Relaxed structures from a DFT study of Co at the Σ7 (321)[-111] symmetric tilt grain boundary in fcc Cu

They can include metastable forms and reference structures, such as a clean host or a free molecule. Learned potentials proposed many of the starting structures, and made any amorphous part.

A periodic cell (CoCu199, net moment 1.9 μB), relaxed in r2SCAN with the first 32 atoms held:
200
Lattice="8.2576 -3.8621 0 8.2576 7.7243 0 0 0 24.3917" pbc="T T T"
Cu 5.228 -0.902 0.662
Cu 3.164 2.96 0.662
Cu 9.357 2.96 0.662
Cu 7.293 6.822 0.662
Cu 3.298 0.558 1.048
Cu 9.491 0.558 1.048
Cu 7.427 4.42 1.048
Cu 13.62 4.42 1.048
Cu 9.492 -2.159 1.667
Cu 7.427 1.703 1.667
Cu 13.621 1.704 1.667
Cu 11.556 5.566 1.667
Cu 7.43 -0.774 1.836
Cu 5.365 3.088 1.836
Cu 11.559 3.088 1.836
Cu 9.494 6.95 1.836
Cu 4.968 -0.919 22.712
Cu 11.162 -0.919 22.712
Cu 9.097 2.943 22.712
Cu 15.29 2.943 22.712
Cu 6.919 -2.384 23.582
Cu 4.854 1.478 23.582
Cu 11.048 1.478 23.582
Cu 8.983 5.34 23.582
Cu 0.879 0.191 23.867
Cu 7.073 0.191 23.867
Cu 5.008 4.053 23.867
Cu 11.202 4.053 23.867
Cu 2.865 -1.233 23.986
Cu 9.059 -1.233 23.986
Cu 6.994 2.629 23.986
Cu 13.188 2.629 23.986
Cu 7.43 -3.18 2.499
Cu 5.366 0.683 2.499
Cu 11.559 0.682 2.499
Cu 9.495 4.544 2.499
Cu 5.384 -1.781 3.007
Cu 3.32 2.081 3.008
Cu 9.513 2.081 3.007
Cu 7.448 5.942 3.006
Cu 3.285 -0.413 3.416
Cu 9.479 -0.414 3.416
Cu 7.414 3.448 3.415
Cu 13.607 3.448 3.416
Cu 1.235 0.919 3.95
Cu 7.428 0.918 3.949
Cu 5.363 4.779 3.949
Cu 11.556 4.78 3.949
Cu 7.436 -1.532 4.379
Cu 5.372 2.329 4.381
Cu 11.565 2.329 4.379
Cu 9.501 6.192 4.378
Cu 5.354 -0.143 4.888
Cu 11.548 -0.144 4.89
Cu 9.484 3.718 4.889
Cu 15.678 3.718 4.888
Cu 3.296 1.23 5.371
Cu 9.491 1.229 5.37
Cu 7.426 5.091 5.368
Cu 13.62 5.09 5.368
Cu 3.293 -1.256 5.814
Cu 9.483 -1.255 5.817
Cu 7.421 2.607 5.814
Cu 13.615 2.605 5.814
Cu 1.233 0.108 6.315
Cu 7.423 0.11 6.319
Cu 5.36 3.971 6.317
Cu 11.553 3.973 6.316
Cu 7.419 -2.36 6.802
Cu 5.353 1.502 6.806
Cu 11.547 1.506 6.802
Cu 9.48 5.367 6.801
Cu 5.357 -0.965 7.263
Cu 3.294 2.9 7.265
Cu 9.486 2.901 7.265
Cu 7.42 6.76 7.264
Cu 3.294 0.391 7.757
Cu 9.489 0.393 7.757
Cu 7.422 4.255 7.754
Cu 13.616 4.255 7.755
Cu 9.479 -2.095 8.187
Cu 7.415 1.768 8.188
Cu 13.607 1.768 8.188
Cu 11.538 5.629 8.187
Co 7.423 -0.726 8.726
Cu 5.358 3.139 8.717
Cu 11.551 3.139 8.715
Cu 9.485 7 8.716
Cu 9.457 4.566 9.249
Cu 7.391 -3.162 9.252
Cu 5.329 0.705 9.255
Cu 11.526 0.706 9.251
Cu 5.356 -1.767 9.597
Cu 3.3 2.1 9.599
Cu 9.493 2.098 9.6
Cu 7.428 5.959 9.6
Cu 3.279 -0.498 10.137
Cu 9.479 -0.492 10.139
Cu 7.411 3.37 10.133
Cu 13.602 3.364 10.136
Cu 1.212 0.927 10.515
Cu 7.406 0.935 10.525
Cu 5.341 4.785 10.52
Cu 11.53 4.783 10.519
Cu 7.519 -1.474 11.382
Cu 5.458 2.392 11.404
Cu 11.651 2.389 11.397
Cu 9.584 6.253 11.397
Cu 5.308 -0.184 11.673
Cu 11.5 -0.184 11.676
Cu 9.432 3.679 11.675
Cu 15.624 3.677 11.676
Cu 3.316 1.24 11.788
Cu 9.512 1.242 11.793
Cu 7.444 5.102 11.791
Cu 13.635 5.104 11.788
Cu 0.965 0.9 12.859
Cu 7.159 0.901 12.865
Cu 5.095 4.766 12.863
Cu 11.287 4.764 12.861
Cu 2.903 -0.557 13.238
Cu 9.094 -0.559 13.24
Cu 7.031 3.304 13.24
Cu 13.226 3.307 13.24
Cu 4.963 -1.699 13.866
Cu 2.898 2.162 13.864
Cu 9.092 2.162 13.868
Cu 7.029 6.025 13.867
Cu 7.024 -3.084 14.034
Cu 4.959 0.776 14.034
Cu 11.152 0.775 14.035
Cu 9.088 4.639 14.035
Cu 7.025 -0.681 14.698
Cu 4.96 3.182 14.697
Cu 11.154 3.182 14.697
Cu 9.091 7.044 14.697
Cu 9.068 -2.079 15.204
Cu 7.003 1.784 15.206
Cu 13.197 1.784 15.204
Cu 11.133 5.646 15.204
Cu 2.91 0.416 15.611
Cu 9.102 0.416 15.612
Cu 7.038 4.278 15.611
Cu 13.232 4.279 15.612
Cu 4.96 -0.915 16.147
Cu 11.152 -0.915 16.145
Cu 9.088 2.947 16.147
Cu 15.282 2.948 16.146
Cu 7.015 -2.327 16.577
Cu 4.95 1.535 16.577
Cu 11.143 1.535 16.576
Cu 9.079 5.397 16.577
Cu 0.837 0.146 17.086
Cu 7.03 0.146 17.087
Cu 4.966 4.008 17.086
Cu 11.16 4.008 17.086
Cu 2.894 -1.226 17.566
Cu 9.088 -1.226 17.566
Cu 7.023 2.637 17.567
Cu 13.216 2.636 17.566
Cu 2.898 1.258 18.011
Cu 9.091 1.259 18.011
Cu 7.027 5.121 18.01
Cu 13.221 5.121 18.011
Cu 4.958 -0.107 18.513
Cu 11.152 -0.107 18.512
Cu 9.088 3.756 18.513
Cu 15.281 3.755 18.513
Cu 7.03 -1.501 18.998
Cu 4.966 2.361 18.998
Cu 11.159 2.361 18.998
Cu 9.095 6.223 18.998
Cu 9.09 -2.896 19.461
Cu 7.026 0.966 19.461
Cu 13.219 0.966 19.461
Cu 11.155 4.828 19.461
Cu 2.894 -0.389 19.952
Cu 9.088 -0.389 19.951
Cu 7.023 3.473 19.951
Cu 13.216 3.473 19.951
Cu 4.967 -1.764 20.383
Cu 2.903 2.098 20.383
Cu 9.096 2.098 20.383
Cu 7.031 5.961 20.383
Cu 7.021 -3.135 20.911
Cu 4.957 0.727 20.911
Cu 11.15 0.727 20.91
Cu 9.085 4.59 20.911
Cu 7.048 -0.7 21.446
Cu 4.983 3.163 21.446
Cu 11.176 3.162 21.446
Cu 9.111 7.024 21.446
Cu 9.077 -2.093 21.794
Cu 7.013 1.769 21.794
Cu 13.205 1.769 21.794
Cu 11.141 5.631 21.794
Cu 2.9 0.501 22.329
Cu 9.094 0.5 22.328
Cu 7.029 4.363 22.328
Cu 13.222 4.363 22.329

A periodic cell (CoCu199, net moment 1.9 μB), relaxed in r2SCAN with the first 32 atoms held:
200
Lattice="8.2576 -3.8621 0 8.2576 7.7243 0 0 0 24.3917" pbc="T T T"
Cu 5.228 -0.902 0.662
Cu 3.164 2.96 0.662
Cu 9.357 2.96 0.662
Cu 7.293 6.822 0.662
Cu 3.298 0.558 1.048
Cu 9.491 0.558 1.048
Cu 7.427 4.42 1.048
Cu 13.62 4.42 1.048
Cu 9.492 -2.159 1.667
Cu 7.427 1.703 1.667
Cu 13.621 1.704 1.667
Cu 11.556 5.566 1.667
Cu 7.43 -0.774 1.836
Cu 5.365 3.088 1.836
Cu 11.559 3.088 1.836
Cu 9.494 6.95 1.836
Cu 4.968 -0.919 22.712
Cu 11.162 -0.919 22.712
Cu 9.097 2.943 22.712
Cu 15.29 2.943 22.712
Cu 6.919 -2.384 23.582
Cu 4.854 1.478 23.582
Cu 11.048 1.478 23.582
Cu 8.983 5.34 23.582
Cu 0.879 0.191 23.867
Cu 7.073 0.191 23.867
Cu 5.008 4.053 23.867
Cu 11.202 4.053 23.867
Cu 2.865 -1.233 23.986
Cu 9.059 -1.233 23.986
Cu 6.994 2.629 23.986
Cu 13.188 2.629 23.986
Cu 7.43 -3.18 2.499
Cu 5.366 0.683 2.499
Cu 11.559 0.683 2.499
Cu 9.495 4.545 2.499
Cu 5.385 -1.781 3.007
Cu 3.32 2.082 3.007
Cu 9.513 2.081 3.007
Cu 7.449 5.943 3.006
Cu 3.286 -0.413 3.416
Cu 9.479 -0.413 3.416
Cu 7.414 3.449 3.415
Cu 13.607 3.449 3.415
Cu 1.235 0.919 3.949
Cu 7.429 0.918 3.947
Cu 5.363 4.78 3.948
Cu 11.557 4.781 3.949
Cu 7.437 -1.532 4.378
Cu 5.373 2.33 4.38
Cu 11.566 2.33 4.379
Cu 9.502 6.193 4.379
Cu 5.355 -0.143 4.889
Cu 11.548 -0.143 4.889
Cu 9.484 3.719 4.889
Cu 15.677 3.718 4.887
Cu 3.298 1.23 5.37
Cu 9.492 1.23 5.37
Cu 7.426 5.092 5.368
Cu 13.62 5.092 5.369
Cu 3.294 -1.255 5.814
Cu 9.487 -1.254 5.815
Cu 7.422 2.606 5.813
Cu 13.615 2.607 5.814
Cu 1.231 0.111 6.315
Cu 7.426 0.111 6.312
Cu 5.36 3.972 6.315
Cu 11.553 3.973 6.316
Cu 7.418 -2.358 6.798
Cu 5.352 1.505 6.803
Cu 11.547 1.505 6.802
Cu 9.482 5.368 6.801
Cu 5.358 -0.962 7.264
Cu 3.292 2.902 7.265
Cu 9.485 2.901 7.265
Cu 7.42 6.763 7.263
Cu 3.293 0.394 7.755
Cu 9.488 0.398 7.759
Cu 7.422 4.257 7.75
Cu 13.616 4.256 7.753
Cu 9.479 -2.093 8.186
Cu 7.413 1.765 8.187
Cu 13.606 1.766 8.186
Cu 11.544 5.633 8.187
Cu 7.426 -0.719 8.709
Cu 5.357 3.136 8.717
Cu 11.552 3.141 8.713
Cu 9.487 7.005 8.713
Cu 7.396 -3.155 9.247
Cu 9.461 4.574 9.246
Cu 5.326 0.702 9.254
Cu 11.52 0.707 9.252
Cu 5.369 -1.761 9.6
Cu 3.296 2.1 9.598
Cu 9.493 2.107 9.603
Cu 7.429 5.964 9.598
Cu 3.279 -0.498 10.136
Cu 9.467 -0.495 10.138
Cu 7.411 3.377 10.121
Cu 13.605 3.368 10.128
Cu 1.213 0.923 10.518
Co 7.394 0.933 10.544
Cu 5.339 4.79 10.517
Cu 11.533 4.786 10.516
Cu 7.51 -1.482 11.385
Cu 5.46 2.391 11.39
Cu 11.657 2.394 11.4
Cu 9.583 6.249 11.396
Cu 5.3 -0.189 11.683
Cu 11.501 -0.185 11.673
Cu 9.428 3.677 11.674
Cu 15.621 3.674 11.674
Cu 3.317 1.24 11.789
Cu 9.519 1.24 11.793
Cu 7.441 5.099 11.788
Cu 13.628 5.095 11.79
Cu 0.963 0.894 12.859
Cu 7.155 0.898 12.88
Cu 13.349 0.902 12.861
Cu 11.284 4.761 12.859
Cu 2.901 -0.56 13.239
Cu 9.087 -0.566 13.23
Cu 7.028 3.303 13.241
Cu 13.224 3.305 13.249
Cu 4.961 -1.705 13.868
Cu 2.894 2.161 13.865
Cu 9.09 2.163 13.866
Cu 7.027 6.021 13.865
Cu 7.023 -3.089 14.036
Cu 4.956 0.774 14.041
Cu 11.149 0.774 14.033
Cu 9.087 4.638 14.036
Cu 7.022 -0.686 14.707
Cu 4.958 3.18 14.697
Cu 11.152 3.18 14.697
Cu 9.088 7.042 14.698
Cu 9.066 -2.08 15.203
Cu 7.002 1.783 15.212
Cu 13.196 1.781 15.206
Cu 11.131 5.644 15.205
Cu 2.908 0.414 15.611
Cu 9.1 0.413 15.608
Cu 7.037 4.276 15.612
Cu 13.23 4.276 15.615
Cu 4.957 -0.917 16.149
Cu 11.15 -0.916 16.145
Cu 9.087 2.945 16.146
Cu 15.28 2.944 16.147
Cu 7.013 -2.331 16.58
Cu 4.947 1.534 16.578
Cu 11.141 1.533 16.576
Cu 9.077 5.396 16.578
Cu 0.836 0.145 17.086
Cu 7.029 0.145 17.09
Cu 4.965 4.006 17.087
Cu 11.158 4.007 17.087
Cu 2.893 -1.227 17.567
Cu 9.086 -1.227 17.565
Cu 7.022 2.636 17.57
Cu 13.215 2.634 17.568
Cu 2.897 1.258 18.011
Cu 9.09 1.257 18.01
Cu 7.026 5.119 18.011
Cu 13.219 5.119 18.012
Cu 4.957 -0.108 18.514
Cu 11.151 -0.108 18.512
Cu 9.086 3.754 18.512
Cu 15.28 3.754 18.513
Cu 7.029 -1.502 19
Cu 4.965 2.36 18.999
Cu 11.158 2.36 18.998
Cu 9.093 6.222 18.999
Cu 9.089 -2.897 19.461
Cu 7.025 0.965 19.462
Cu 13.218 0.964 19.462
Cu 11.153 4.827 19.462
Cu 2.893 -0.39 19.951
Cu 9.087 -0.39 19.951
Cu 7.023 3.473 19.953
Cu 13.216 3.472 19.952
Cu 4.966 -1.765 20.383
Cu 2.902 2.097 20.383
Cu 9.095 2.098 20.383
Cu 7.031 5.96 20.383
Cu 7.02 -3.136 20.911
Cu 4.956 0.727 20.911
Cu 11.149 0.727 20.911
Cu 9.085 4.589 20.911
Cu 7.048 -0.7 21.447
Cu 4.983 3.162 21.447
Cu 11.176 3.162 21.446
Cu 9.111 7.024 21.446
Cu 9.077 -2.094 21.794
Cu 7.012 1.768 21.795
Cu 13.205 1.768 21.795
Cu 11.141 5.631 21.794
Cu 2.9 0.5 22.329
Cu 9.093 0.5 22.329
Cu 7.029 4.362 22.329
Cu 13.222 4.362 22.329

A periodic cell (CoCu199, net moment 1.9 μB), relaxed in r2SCAN with the first 32 atoms held:
200
Lattice="8.2576 -3.8621 0 8.2576 7.7243 0 0 0 24.3917" pbc="T T T"
Cu 5.228 -0.902 0.662
Cu 3.164 2.96 0.662
Cu 9.357 2.96 0.662
Cu 7.293 6.822 0.662
Cu 3.298 0.558 1.048
Cu 9.491 0.558 1.048
Cu 7.427 4.42 1.048
Cu 13.62 4.42 1.048
Cu 9.492 -2.159 1.667
Cu 7.427 1.703 1.667
Cu 13.621 1.704 1.667
Cu 11.556 5.566 1.667
Cu 7.43 -0.774 1.836
Cu 5.365 3.088 1.836
Cu 11.559 3.088 1.836
Cu 9.494 6.95 1.836
Cu 4.968 -0.919 22.712
Cu 11.162 -0.919 22.712
Cu 9.097 2.943 22.712
Cu 15.29 2.943 22.712
Cu 6.919 -2.384 23.582
Cu 4.854 1.478 23.582
Cu 11.048 1.478 23.582
Cu 8.983 5.34 23.582
Cu 0.879 0.191 23.867
Cu 7.073 0.191 23.867
Cu 5.008 4.053 23.867
Cu 11.202 4.053 23.867
Cu 2.865 -1.233 23.986
Cu 9.059 -1.233 23.986
Cu 6.994 2.629 23.986
Cu 13.188 2.629 23.986
Cu 7.431 -3.18 2.499
Cu 5.367 0.682 2.5
Cu 11.56 0.682 2.499
Cu 9.496 4.544 2.499
Cu 5.386 -1.781 3.007
Cu 3.322 2.081 3.007
Cu 9.515 2.081 3.007
Cu 7.45 5.943 3.007
Cu 3.287 -0.415 3.416
Cu 9.48 -0.414 3.415
Cu 7.416 3.447 3.415
Cu 13.609 3.448 3.415
Cu 1.237 0.917 3.948
Cu 7.43 0.917 3.949
Cu 5.366 4.779 3.948
Cu 11.559 4.779 3.948
Cu 7.439 -1.533 4.379
Cu 5.375 2.329 4.38
Cu 11.568 2.329 4.379
Cu 9.503 6.191 4.379
Cu 5.358 -0.145 4.889
Cu 11.552 -0.145 4.888
Cu 9.487 3.717 4.889
Cu 15.68 3.717 4.888
Cu 3.301 1.228 5.368
Cu 9.494 1.228 5.368
Cu 7.43 5.09 5.369
Cu 13.623 5.09 5.369
Cu 3.297 -1.258 5.814
Cu 9.49 -1.257 5.813
Cu 7.426 2.605 5.815
Cu 13.619 2.605 5.813
Cu 1.235 0.107 6.314
Cu 7.429 0.109 6.317
Cu 5.365 3.971 6.317
Cu 11.557 3.97 6.316
Cu 7.422 -2.36 6.801
Cu 5.357 1.503 6.801
Cu 11.552 1.503 6.8
Cu 9.486 5.364 6.801
Cu 5.362 -0.966 7.264
Cu 3.298 2.898 7.263
Cu 9.491 2.898 7.266
Cu 7.426 6.76 7.263
Cu 3.298 0.389 7.751
Cu 9.493 0.392 7.751
Cu 7.428 4.252 7.756
Cu 13.62 4.252 7.754
Cu 9.486 -2.097 8.183
Cu 7.419 1.766 8.187
Cu 13.614 1.766 8.186
Cu 11.548 5.627 8.187
Cu 7.431 -0.727 8.713
Cu 5.365 3.137 8.714
Cu 11.557 3.136 8.716
Cu 9.493 7 8.714
Cu 7.402 -3.161 9.246
Cu 5.338 0.699 9.245
Cu 11.532 0.704 9.245
Cu 9.466 4.565 9.248
Cu 5.372 -1.766 9.599
Cu 3.311 2.091 9.595
Cu 9.498 2.093 9.606
Cu 7.437 5.957 9.598
Cu 3.289 -0.496 10.131
Cu 9.492 -0.495 10.126
Cu 7.42 3.361 10.139
Cu 13.614 3.365 10.132
Cu 1.221 0.924 10.515
Cu 7.416 0.918 10.516
Cu 5.356 4.784 10.515
Cu 11.546 4.786 10.518
Cu 7.533 -1.472 11.382
Cu 5.46 2.379 11.378
Cu 11.656 2.38 11.38
Cu 9.592 6.251 11.388
Cu 5.304 -0.19 11.672
Cu 11.507 -0.188 11.659
Cu 9.445 3.678 11.669
Cu 15.633 3.676 11.668
Cu 3.32 1.236 11.791
Co 9.504 1.229 11.827
Cu 7.454 5.101 11.792
Cu 13.65 5.099 11.791
Cu 0.965 0.894 12.859
Cu 7.153 0.896 12.861
Cu 5.092 4.763 12.857
Cu 11.288 4.764 12.859
Cu 2.895 -0.56 13.241
Cu 7.018 3.298 13.23
Cu 13.216 3.304 13.239
Cu 9.075 -0.575 13.255
Cu 4.958 -1.697 13.863
Cu 2.891 2.17 13.862
Cu 9.078 2.185 13.887
Cu 7.019 6.027 13.863
Cu 7.02 -3.082 14.03
Cu 4.949 0.779 14.032
Cu 11.138 0.786 14.012
Cu 9.083 4.65 14.028
Cu 7.014 -0.679 14.704
Cu 4.952 3.186 14.696
Cu 11.148 3.186 14.699
Cu 9.082 7.045 14.7
Cu 9.062 -2.083 15.21
Cu 6.995 1.785 15.204
Cu 13.189 1.784 15.202
Cu 11.128 5.648 15.205
Cu 2.903 0.42 15.61
Cu 9.095 0.418 15.613
Cu 7.035 4.278 15.606
Cu 13.227 4.28 15.609
Cu 4.953 -0.913 16.146
Cu 11.147 -0.912 16.144
Cu 15.276 2.948 16.145
Cu 9.083 2.954 16.161
Cu 7.008 -2.327 16.579
Cu 4.944 1.537 16.575
Cu 11.138 1.536 16.574
Cu 9.074 5.399 16.577
Cu 0.832 0.146 17.09
Cu 7.024 0.148 17.089
Cu 4.961 4.011 17.084
Cu 11.156 4.011 17.087
Cu 2.89 -1.223 17.566
Cu 9.083 -1.224 17.566
Cu 7.017 2.638 17.566
Cu 13.212 2.638 17.564
Cu 2.894 1.261 18.01
Cu 9.087 1.26 18.012
Cu 7.023 5.122 18.009
Cu 13.217 5.122 18.01
Cu 4.954 -0.105 18.513
Cu 11.148 -0.105 18.512
Cu 9.084 3.759 18.519
Cu 15.276 3.756 18.513
Cu 7.027 -1.5 18.999
Cu 4.962 2.363 18.997
Cu 11.156 2.362 18.998
Cu 9.091 6.224 19
Cu 9.087 -2.895 19.461
Cu 7.022 0.967 19.462
Cu 13.216 0.967 19.46
Cu 11.152 4.83 19.462
Cu 2.891 -0.387 19.952
Cu 9.085 -0.388 19.952
Cu 7.02 3.474 19.951
Cu 13.214 3.474 19.951
Cu 4.965 -1.763 20.383
Cu 2.9 2.099 20.382
Cu 9.094 2.099 20.384
Cu 7.029 5.961 20.382
Cu 7.019 -3.134 20.911
Cu 4.955 0.728 20.911
Cu 11.148 0.728 20.91
Cu 9.084 4.591 20.914
Cu 7.046 -0.7 21.447
Cu 4.982 3.163 21.445
Cu 11.175 3.163 21.445
Cu 9.11 7.026 21.446
Cu 9.076 -2.093 21.794
Cu 7.011 1.769 21.795
Cu 13.205 1.77 21.794
Cu 11.141 5.632 21.794
Cu 2.899 0.501 22.329
Cu 9.093 0.501 22.329
Cu 7.028 4.363 22.328
Cu 13.221 4.363 22.329

A periodic cell (CoCu199, net moment 1.9 μB), relaxed in r2SCAN with the first 32 atoms held:
200
Lattice="8.2576 -3.8621 0 8.2576 7.7243 0 0 0 24.3917" pbc="T T T"
Cu 5.228 -0.902 0.662
Cu 3.164 2.96 0.662
Cu 9.357 2.96 0.662
Cu 7.293 6.822 0.662
Cu 3.298 0.558 1.048
Cu 9.491 0.558 1.048
Cu 7.427 4.42 1.048
Cu 13.62 4.42 1.048
Cu 9.492 -2.159 1.667
Cu 7.427 1.703 1.667
Cu 13.621 1.704 1.667
Cu 11.556 5.566 1.667
Cu 7.43 -0.774 1.836
Cu 5.365 3.088 1.836
Cu 11.559 3.088 1.836
Cu 9.494 6.95 1.836
Cu 4.968 -0.919 22.712
Cu 11.162 -0.919 22.712
Cu 9.097 2.943 22.712
Cu 15.29 2.943 22.712
Cu 6.919 -2.384 23.582
Cu 4.854 1.478 23.582
Cu 11.048 1.478 23.582
Cu 8.983 5.34 23.582
Cu 0.879 0.191 23.867
Cu 7.073 0.191 23.867
Cu 5.008 4.053 23.867
Cu 11.202 4.053 23.867
Cu 2.865 -1.233 23.986
Cu 9.059 -1.233 23.986
Cu 6.994 2.629 23.986
Cu 13.188 2.629 23.986
Cu 7.43 -3.179 2.499
Cu 5.365 0.683 2.499
Cu 11.559 0.683 2.499
Cu 9.495 4.545 2.499
Cu 5.384 -1.78 3.007
Cu 3.32 2.082 3.007
Cu 9.513 2.082 3.007
Cu 7.449 5.944 3.007
Cu 3.285 -0.413 3.416
Cu 9.478 -0.413 3.416
Cu 7.413 3.45 3.414
Cu 13.607 3.449 3.416
Cu 1.234 0.919 3.949
Cu 7.427 0.919 3.948
Cu 5.363 4.782 3.949
Cu 11.556 4.782 3.949
Cu 7.436 -1.531 4.38
Cu 5.372 2.332 4.38
Cu 11.565 2.332 4.38
Cu 9.5 6.194 4.38
Cu 5.354 -0.142 4.889
Cu 11.548 -0.142 4.889
Cu 9.483 3.721 4.888
Cu 15.677 3.72 4.889
Cu 3.296 1.231 5.369
Cu 9.49 1.232 5.369
Cu 7.425 5.094 5.369
Cu 13.618 5.093 5.369
Cu 3.291 -1.253 5.815
Cu 9.485 -1.254 5.815
Cu 7.421 2.609 5.812
Cu 13.614 2.608 5.815
Cu 1.229 0.114 6.318
Cu 7.423 0.113 6.315
Cu 5.359 3.975 6.317
Cu 11.552 3.975 6.316
Cu 7.414 -2.355 6.802
Cu 5.351 1.506 6.803
Cu 11.546 1.508 6.801
Cu 9.48 5.37 6.801
Cu 5.354 -0.96 7.264
Cu 3.29 2.903 7.264
Cu 9.485 2.904 7.264
Cu 7.42 6.766 7.265
Cu 3.29 0.396 7.756
Cu 9.486 0.398 7.754
Cu 7.421 4.26 7.754
Cu 13.613 4.257 7.755
Cu 9.474 -2.09 8.189
Cu 7.412 1.775 8.182
Cu 13.607 1.771 8.189
Cu 11.543 5.633 8.188
Cu 7.422 -0.716 8.714
Cu 5.357 3.141 8.716
Cu 11.552 3.143 8.716
Cu 9.486 7.003 8.714
Cu 11.526 0.709 9.247
Cu 9.457 4.57 9.249
Cu 7.391 -3.154 9.251
Cu 5.326 0.706 9.251
Cu 5.367 -1.759 9.601
Cu 3.3 2.102 9.597
Cu 9.494 2.103 9.598
Cu 7.428 5.965 9.602
Cu 3.278 -0.493 10.135
Cu 9.483 -0.489 10.131
Cu 7.409 3.372 10.13
Cu 13.605 3.37 10.138
Cu 1.205 0.927 10.518
Cu 7.402 0.937 10.509
Cu 5.34 4.789 10.519
Cu 11.531 4.789 10.518
Co 7.514 -1.457 11.365
Cu 5.45 2.391 11.392
Cu 11.647 2.391 11.395
Cu 9.585 6.251 11.397
Cu 5.283 -0.175 11.681
Cu 11.498 -0.179 11.672
Cu 9.431 3.677 11.673
Cu 15.624 3.674 11.681
Cu 3.297 1.247 11.788
Cu 9.503 1.238 11.789
Cu 7.442 5.097 11.791
Cu 13.63 5.107 11.79
Cu 0.971 0.884 12.867
Cu 7.156 0.889 12.855
Cu 5.093 4.761 12.862
Cu 11.287 4.758 12.861
Cu 2.914 -0.563 13.237
Cu 9.093 -0.574 13.227
Cu 7.028 3.296 13.238
Cu 13.229 3.303 13.237
Cu 4.97 -1.704 13.871
Cu 2.901 2.159 13.869
Cu 9.091 2.156 13.865
Cu 7.03 6.019 13.867
Cu 7.028 -3.09 14.036
Cu 4.96 0.774 14.042
Cu 11.151 0.77 14.036
Cu 9.088 4.63 14.035
Cu 7.029 -0.685 14.697
Cu 4.963 3.179 14.698
Cu 11.155 3.175 14.695
Cu 9.094 7.033 14.701
Cu 9.071 -2.084 15.205
Cu 7.005 1.779 15.203
Cu 13.199 1.781 15.203
Cu 11.136 5.64 15.204
Cu 2.911 0.41 15.612
Cu 9.106 0.41 15.609
Cu 7.04 4.273 15.613
Cu 13.233 4.273 15.612
Cu 4.962 -0.919 16.149
Cu 11.154 -0.919 16.147
Cu 9.09 2.942 16.146
Cu 15.284 2.944 16.146
Cu 7.016 -2.331 16.577
Cu 4.952 1.531 16.578
Cu 11.145 1.531 16.577
Cu 9.081 5.391 16.578
Cu 0.839 0.142 17.087
Cu 7.033 0.143 17.086
Cu 4.968 4.005 17.086
Cu 11.161 4.004 17.086
Cu 2.896 -1.23 17.567
Cu 9.089 -1.229 17.566
Cu 7.025 2.633 17.566
Cu 13.218 2.633 17.566
Cu 2.9 1.255 18.011
Cu 9.093 1.255 18.01
Cu 7.028 5.118 18.011
Cu 13.222 5.117 18.011
Cu 4.96 -0.109 18.514
Cu 11.153 -0.11 18.513
Cu 9.089 3.752 18.513
Cu 15.282 3.752 18.513
Cu 7.031 -1.504 18.998
Cu 4.967 2.359 18.999
Cu 11.16 2.358 18.998
Cu 9.095 6.22 18.999
Cu 9.091 -2.898 19.461
Cu 7.027 0.963 19.461
Cu 13.22 0.963 19.461
Cu 11.156 4.825 19.461
Cu 2.895 -0.391 19.952
Cu 9.089 -0.391 19.951
Cu 7.024 3.471 19.951
Cu 13.218 3.471 19.952
Cu 4.968 -1.766 20.383
Cu 2.904 2.096 20.383
Cu 9.097 2.096 20.383
Cu 7.032 5.959 20.383
Cu 7.022 -3.136 20.91
Cu 4.957 0.726 20.911
Cu 11.151 0.726 20.91
Cu 9.086 4.588 20.91
Cu 7.048 -0.701 21.447
Cu 4.984 3.161 21.446
Cu 11.177 3.161 21.446
Cu 9.112 7.023 21.446
Cu 9.078 -2.095 21.794
Cu 7.013 1.768 21.794
Cu 13.206 1.767 21.794
Cu 11.142 5.63 21.794
Cu 2.9 0.5 22.329
Cu 9.094 0.5 22.328
Cu 7.029 4.362 22.328
Cu 13.222 4.362 22.328
